Relaxed structures: I4/m Zr5Te4(100) on F-43m ZnTe(110)

2 cells of Zr5Te4(100) on 3 of ZnTe(110), with [001] along [1-1-2]; the film is strained by −2.4% and −3.7% in the plane and +3.2% along its normal. The learned potential PET-MAD placed the film on the substrate, for up to three pairs of terminations. DFT then relaxed up to 6 Å on each side of the interface, with the rest of the substrate held and the rest of the film rigid, and the same atoms of each slab alone.

The interface (51 Te, 27 Zn and 30 Zr atoms), relaxed in r2SCAN+rVV10:
108
Lattice="4.303 6.0853 0 -8.606 6.0853 0 0 0 50.4" pbc="T T F"
Te -2.155 4.4 6.854
Te 2.148 4.4 6.854
Te -2.155 10.485 6.854
Zn -4.308 5.62 7.582
Zn -0.005 5.62 7.582
Zn -4.308 11.705 7.582
Zn -2.153 3.059 9.115
Zn 2.15 3.059 9.115
Zn -2.153 9.144 9.115
Te -0.003 1.528 9.22
Te -4.306 7.613 9.22
Te -0.003 7.614 9.22
Te -2.151 4.547 11.323
Te 2.152 4.547 11.323
Te -2.151 10.633 11.323
Zn -4.302 6.075 11.366
Zn 0.001 6.075 11.366
Zn -4.302 12.16 11.366
Te 0 1.521 13.489
Zn -2.151 3.043 13.489
Zn 2.151 3.043 13.489
Te -4.303 7.607 13.489
Te 0 7.607 13.489
Zn -2.151 9.128 13.489
Zn 0 0 15.641
Te -6.454 4.564 15.641
Te -2.151 4.564 15.641
Te 2.151 4.564 15.641
Zn -4.303 6.085 15.641
Zn 0 6.085 15.641
Te 0 1.521 17.792
Zn -2.151 3.043 17.792
Zn 2.151 3.043 17.792
Te -4.303 7.607 17.792
Te 0 7.607 17.792
Zn -2.151 9.128 17.792
Te 2.098 4.621 19.825
Zn -4.3 6.015 19.879
Zn 4.276 6.069 19.908
Te -2.144 4.536 19.999
Zn -0.05 6.158 20
Te -2.178 10.615 20.003
Zn -6.472 9.037 21.793
Te -0.073 1.568 22.011
Te -4.299 7.597 21.976
Zn -2.223 3.102 22.247
Te -0.036 7.601 22.226
Zn -2.153 9.176 22.272
Zn -4.349 11.74 23.604
Zn -4.615 5.793 23.758
Te 2.164 4.288 23.93
Zn 0.052 5.941 24.324
Te -2.465 4.597 24.541
Te -2.311 10.536 24.559
Te 0.114 3.147 26.457
Te 1.989 6.539 26.462
Zr -0.738 5.82 27.122
Zr -2.718 3.179 27.184
Zr 2.145 4.212 28.14
Zr -0.067 0.947 28.183
Te -0.867 8.446 28.593
Te -3.142 5.522 28.79
Zr -0.586 3.714 29.402
Zr 1.572 6.788 29.454
Te -6.669 8.041 29.99
Te -4.506 11.03 30.075
Zr -3.383 3.378 30.791
Zr -1.196 6.466 30.773
Zr -0.483 1.38 31.542
Zr 1.64 4.416 31.545
Te -5.53 4.935 31.887
Te -3.369 7.978 31.889
Te -1.077 4.056 32.487
Te 1.074 7.099 32.487
Zr -6.066 7.612 32.848
Zr -3.914 10.655 32.848
Zr -3.251 5.6 33.547
Zr -1.1 8.642 33.547
Te 0.144 0.933 34.396
Te 2.296 3.976 34.396
Zr -5.996 5.258 34.976
Zr -3.845 8.3 34.976
Te -3.519 3.502 35.556
Te -1.368 6.545 35.556
Zr -6.59 7.964 36.411
Zr -4.438 11.007 36.411
Zr -3.769 5.952 37.104
Zr -1.618 8.995 37.104
Te -0.151 3.422 37.467
Te 2 6.465 37.467
Te -6.454 5.58 38.036
Te -4.302 8.623 38.036
Zr -2.874 3.061 38.426
Zr -0.723 6.103 38.426
Zr 0 1.03 39.14
Zr 2.152 4.073 39.14
Te -3.17 5.551 39.963
Te -1.019 8.593 39.963
Zr -0.635 3.761 40.506
Zr 1.517 6.804 40.506
Te -6.734 8.072 41.182
Te -4.582 11.115 41.182
Zr -3.293 3.356 41.828
Zr -1.141 6.398 41.828
Zr -0.672 1.505 42.478
Zr 1.479 4.547 42.478
Te -1.146 4.12 43.62
Te 1.005 7.163 43.62

The strained slab of I4/m Zr5Te4(100) alone (24 Te and 30 Zr atoms), relaxed in r2SCAN+rVV10:
54
Lattice="4.303 6.0853 0 -8.606 6.0853 0 0 0 30.72" pbc="T T F"
Te -0.13 3.351 6.73
Te 2.021 6.394 6.73
Zr -2.766 2.932 7.844
Zr -0.614 5.974 7.845
Zr -0.102 1.048 8.507
Zr 2.05 4.092 8.507
Te -3.143 5.48 9.18
Te -0.992 8.523 9.18
Zr -0.619 3.695 9.811
Zr 1.533 6.738 9.811
Te -6.699 7.998 10.379
Te -4.547 11.04 10.38
Zr -3.423 3.395 11.21
Zr -1.271 6.438 11.21
Zr -0.544 1.363 11.883
Zr 1.607 4.406 11.883
Te -5.574 4.927 12.29
Te -3.422 7.97 12.29
Te -1.121 4.045 12.87
Te 1.031 7.088 12.87
Zr -6.109 7.601 13.23
Zr -3.958 10.644 13.23
Zr -3.295 5.588 13.93
Zr -1.143 8.631 13.93
Te 0.101 0.922 14.778
Te 2.252 3.965 14.778
Zr -6.04 5.247 15.359
Zr -3.888 8.289 15.359
Te -3.563 3.491 15.939
Te -1.411 6.534 15.939
Zr -6.633 7.953 16.794
Zr -4.482 10.996 16.794
Zr -3.812 5.941 17.487
Zr -1.661 8.983 17.487
Te -0.195 3.411 17.85
Te 1.957 6.454 17.85
Te -6.497 5.569 18.419
Te -4.346 8.612 18.419
Zr -2.917 3.049 18.808
Zr -0.766 6.092 18.808
Zr -0.043 1.019 19.522
Zr 2.108 4.062 19.522
Te -3.214 5.54 20.346
Te -1.062 8.582 20.346
Zr -0.678 3.75 20.888
Zr 1.473 6.793 20.888
Te -6.777 8.061 21.565
Te -4.626 11.104 21.565
Zr -3.336 3.345 22.21
Zr -1.185 6.387 22.21
Zr -0.715 1.494 22.861
Zr 1.436 4.536 22.861
Te -1.189 4.109 24.003
Te 0.962 7.152 24.003
